Relaxed structures from a DFT study of SiCl4 adsorbed on bare InP(110)

They can include metastable forms and reference structures, such as a clean host or a free molecule. Learned potentials proposed many of the starting structures, and made any amorphous part.

A slab (Cl4In30P30Si), relaxed in r2SCAN+rVV10 with the first 24 atoms held:
65
Lattice="12.4857 0 0 0 11.7716 0 0 0 30" pbc="T T F"
P 2.082 1.655 5
P 6.243 1.657 5.001
P 10.404 1.655 5
P 2.081 7.543 5.002
P 6.243 7.545 5.001
P 10.405 7.543 5.002
In 0 0.414 5.651
In 4.163 0.413 5.651
In 8.323 0.413 5.651
In 0 6.3 5.651
In 4.162 6.301 5.651
In 8.323 6.301 5.651
In 2.083 2.927 7.23
In 6.243 2.928 7.231
In 10.403 2.927 7.23
In 2.08 8.813 7.234
In 6.243 8.815 7.232
In 10.406 8.813 7.234
P 0 4.403 7.308
P 4.162 4.407 7.311
P 8.323 4.407 7.311
P 0 10.293 7.313
P 4.161 10.292 7.313
P 8.325 10.292 7.313
In 0 0.006 9.393
In 4.163 0.005 9.396
In 8.323 0.005 9.396
P 2.08 1.502 9.388
P 6.243 1.503 9.381
P 10.406 1.503 9.388
In 0 5.895 9.388
In 4.159 5.905 9.383
In 8.327 5.905 9.383
P 2.078 7.4 9.394
P 6.243 7.4 9.395
P 10.408 7.4 9.394
P 4.151 4.396 11.443
P 8.335 4.396 11.443
In 2.076 2.916 11.547
In 6.243 2.938 11.521
In 10.411 2.916 11.547
P 0.001 4.404 11.467
P 0 10.293 11.478
P 4.169 10.301 11.483
P 8.318 10.301 11.483
In 2.088 8.821 11.553
In 6.243 8.811 11.563
In 10.399 8.821 11.553
In 0.001 0.416 13.139
In 0 6.301 13.124
In 4.15 6.272 13.111
In 8.336 6.273 13.111
In 4.177 0.419 13.159
In 8.309 0.419 13.159
P 2.082 1.659 13.785
P 6.243 1.711 13.755
P 10.405 1.66 13.785
P 2.086 7.534 13.779
P 6.243 7.481 13.765
P 10.4 7.534 13.779
Cl 4.559 10.234 15.583
Cl 7.934 10.229 15.575
Si 6.25 10.482 16.698
Cl 6.257 0.552 17.504
Cl 6.253 9.068 18.132

A slab (Cl4In30P30Si), relaxed in r2SCAN+rVV10 with the first 24 atoms held:
65
Lattice="12.4857 0 0 0 11.7716 0 0 0 30" pbc="T T F"
P 2.082 1.655 5
P 6.243 1.657 5.001
P 10.404 1.655 5
P 2.081 7.543 5.002
P 6.243 7.545 5.001
P 10.405 7.543 5.002
In 0 0.414 5.651
In 4.163 0.413 5.651
In 8.323 0.413 5.651
In 0 6.3 5.651
In 4.162 6.301 5.651
In 8.323 6.301 5.651
In 2.083 2.927 7.23
In 6.243 2.928 7.231
In 10.403 2.927 7.23
In 2.08 8.813 7.234
In 6.243 8.815 7.232
In 10.406 8.813 7.234
P 0 4.403 7.308
P 4.162 4.407 7.311
P 8.323 4.407 7.311
P 0 10.293 7.313
P 4.161 10.292 7.313
P 8.325 10.292 7.313
In 0 0.006 9.396
In 4.161 0.005 9.396
In 8.324 0.005 9.393
P 2.081 1.503 9.381
P 6.244 1.502 9.388
P 10.403 1.503 9.388
In 4.165 5.905 9.383
In 8.323 5.898 9.391
In 12.482 5.902 9.38
P 2.08 7.398 9.396
P 6.245 7.402 9.393
P 10.403 7.4 9.394
P 4.173 4.397 11.443
P 12.474 4.396 11.442
In 2.081 2.939 11.52
In 6.248 2.916 11.547
In 10.398 2.916 11.547
P 8.323 4.405 11.468
P 0.007 10.301 11.483
P 4.154 10.301 11.483
P 8.324 10.292 11.478
In 2.08 8.81 11.563
In 6.236 8.822 11.553
In 10.412 8.821 11.553
In 8.324 0.416 13.139
In 4.174 6.273 13.111
In 8.323 6.302 13.125
In 12.473 6.272 13.11
In 0.015 0.419 13.159
In 4.147 0.419 13.159
P 2.081 1.712 13.754
P 6.243 1.659 13.785
P 10.405 1.66 13.785
P 2.08 7.481 13.765
P 6.237 7.535 13.78
P 10.41 7.535 13.78
Cl 0.389 10.234 15.577
Cl 3.763 10.234 15.584
Si 2.074 10.494 16.698
Cl 2.071 0.571 17.489
Cl 2.07 9.091 18.144

A slab (Cl4In30P30Si), relaxed in r2SCAN+rVV10 with the first 24 atoms held:
65
Lattice="12.4857 0 0 0 11.7716 0 0 0 30" pbc="T T F"
P 2.082 1.655 5
P 6.243 1.657 5.001
P 10.404 1.655 5
P 2.081 7.543 5.002
P 6.243 7.545 5.001
P 10.405 7.543 5.002
In 0 0.414 5.651
In 4.163 0.413 5.651
In 8.323 0.413 5.651
In 0 6.3 5.651
In 4.162 6.301 5.651
In 8.323 6.301 5.651
In 2.083 2.927 7.23
In 6.243 2.928 7.231
In 10.403 2.927 7.23
In 2.08 8.813 7.234
In 6.243 8.815 7.232
In 10.406 8.813 7.234
P 0 4.403 7.308
P 4.162 4.407 7.311
P 8.323 4.407 7.311
P 0 10.293 7.313
P 4.161 10.292 7.313
P 8.325 10.292 7.313
In 0 0.013 9.392
In 4.158 0.02 9.383
In 8.327 0.02 9.383
P 2.079 1.517 9.393
P 6.243 1.514 9.395
P 10.406 1.517 9.393
In 0 5.887 9.39
In 4.162 5.89 9.395
In 8.323 5.89 9.395
P 2.079 7.386 9.389
P 6.243 7.388 9.381
P 10.406 7.386 9.389
P 4.15 10.282 11.443
P 8.335 10.282 11.443
P 0 4.406 11.478
P 4.168 4.415 11.483
P 8.316 4.415 11.483
In 2.074 8.802 11.547
In 6.242 8.825 11.52
In 10.411 8.802 11.547
P 0 10.291 11.468
In 2.088 2.936 11.553
In 6.242 2.925 11.563
In 10.398 2.936 11.553
In -0.001 0.416 13.125
In 4.149 0.386 13.111
In 8.336 0.387 13.111
In 0 6.302 13.138
In 4.176 6.305 13.159
In 8.308 6.306 13.159
P 2.086 1.649 13.779
P 6.242 1.595 13.765
P 10.399 1.649 13.779
P 2.08 7.545 13.786
P 10.405 7.545 13.786
P 6.242 7.598 13.754
Cl 4.547 4.346 15.574
Cl 7.921 4.349 15.583
Si 6.232 4.608 16.696
Cl 6.228 6.457 17.486
Cl 6.229 3.206 18.143

A slab (Cl4In30P30Si), relaxed in r2SCAN+rVV10 with the first 24 atoms held:
65
Lattice="12.4857 0 0 0 11.7716 0 0 0 30" pbc="T T F"
P 2.082 1.655 5
P 6.243 1.657 5.001
P 10.404 1.655 5
P 2.081 7.543 5.002
P 6.243 7.545 5.001
P 10.405 7.543 5.002
In 0 0.414 5.651
In 4.163 0.413 5.651
In 8.323 0.413 5.651
In 0 6.3 5.651
In 4.162 6.301 5.651
In 8.323 6.301 5.651
In 2.083 2.927 7.23
In 6.243 2.928 7.231
In 10.403 2.927 7.23
In 2.08 8.813 7.234
In 6.243 8.815 7.232
In 10.406 8.813 7.234
P 0 4.403 7.308
P 4.162 4.407 7.311
P 8.323 4.407 7.311
P 0 10.293 7.313
P 4.161 10.292 7.313
P 8.325 10.292 7.313
In 0 0.011 9.399
In 4.159 0.035 9.371
In 8.326 0.035 9.371
P 2.079 1.517 9.389
P 6.243 1.53 9.4
P 10.406 1.517 9.389
In 0 5.873 9.393
In 4.151 5.885 9.4
In 8.334 5.885 9.4
P 2.074 7.384 9.393
P 6.243 7.373 9.383
P 10.412 7.384 9.393
P 0 4.336 11.443
In 6.243 8.901 11.441
P 4.142 10.319 11.421
P 8.344 10.318 11.421
P 4.172 4.411 11.498
P 8.313 4.412 11.498
In 2.081 8.815 11.542
In 10.405 8.815 11.541
P 0 10.293 11.481
In 2.105 2.884 11.582
In 6.243 2.896 11.603
In 10.38 2.885 11.582
In 0 6.223 13.076
In 4.189 0.314 13.236
In 8.296 0.314 13.236
In 0 0.406 13.168
In 4.057 6.286 13.168
In 8.427 6.287 13.167
P 6.242 7.514 13.63
P 2.1 1.616 13.806
P 6.243 1.636 13.815
P 10.385 1.615 13.806
P 2.007 7.537 13.786
P 10.479 7.537 13.785
Cl 4.362 9.736 14.972
Cl 8.123 9.733 14.971
Si 6.242 8.96 15.666
Cl 6.238 7.207 16.779
Cl 6.243 10.263 17.322

A slab (Cl4In30P30Si), relaxed in r2SCAN+rVV10 with the first 24 atoms held:
65
Lattice="12.4857 0 0 0 11.7716 0 0 0 30" pbc="T T F"
P 2.082 1.655 5
P 6.243 1.657 5.001
P 10.404 1.655 5
P 2.081 7.543 5.002
P 6.243 7.545 5.001
P 10.405 7.543 5.002
In 0 0.414 5.651
In 4.163 0.413 5.651
In 8.323 0.413 5.651
In 0 6.3 5.651
In 4.162 6.301 5.651
In 8.323 6.301 5.651
In 2.083 2.927 7.23
In 6.243 2.928 7.231
In 10.403 2.927 7.23
In 2.08 8.813 7.234
In 6.243 8.815 7.232
In 10.406 8.813 7.234
P 0 4.403 7.308
P 4.162 4.407 7.311
P 8.323 4.407 7.311
P 0 10.293 7.313
P 4.161 10.292 7.313
P 8.325 10.292 7.313
In 8.339 0.003 9.391
P 2.075 1.503 9.385
P 6.237 1.473 9.362
P 10.415 1.496 9.391
In 0.003 5.883 9.395
In 4.155 5.917 9.382
In 8.328 5.922 9.374
P 2.07 7.399 9.393
P 6.242 7.414 9.405
P 10.417 7.397 9.389
In 0.007 11.759 9.408
In 4.135 11.766 9.41
In 6.229 3.039 11.368
P 8.348 4.415 11.428
In 10.421 2.93 11.531
P 0.023 4.383 11.465
P 4.132 4.436 11.46
P 0.007 10.27 11.493
P 4.148 10.319 11.485
P 8.317 10.261 11.461
In 2.103 2.879 11.56
In 2.105 8.786 11.576
In 6.194 8.805 11.599
In 10.413 8.776 11.57
In 8.533 0.331 13.124
In 0.038 0.394 13.148
In 0.009 6.271 13.136
In 8.297 6.248 13.163
In 4.18 6.273 13.208
P 6.226 1.438 13.417
In 3.93 0.055 13.525
P 2.052 1.698 13.815
P 10.467 1.689 13.809
P 2.076 7.514 13.807
P 6.255 7.541 13.808
P 10.398 7.491 13.785
Si 6.329 2.725 15.198
Cl 4.664 3.939 15.346
Cl 7.964 4 15.258
Cl 4.291 10.463 15.437
Cl 6.424 1.631 16.898
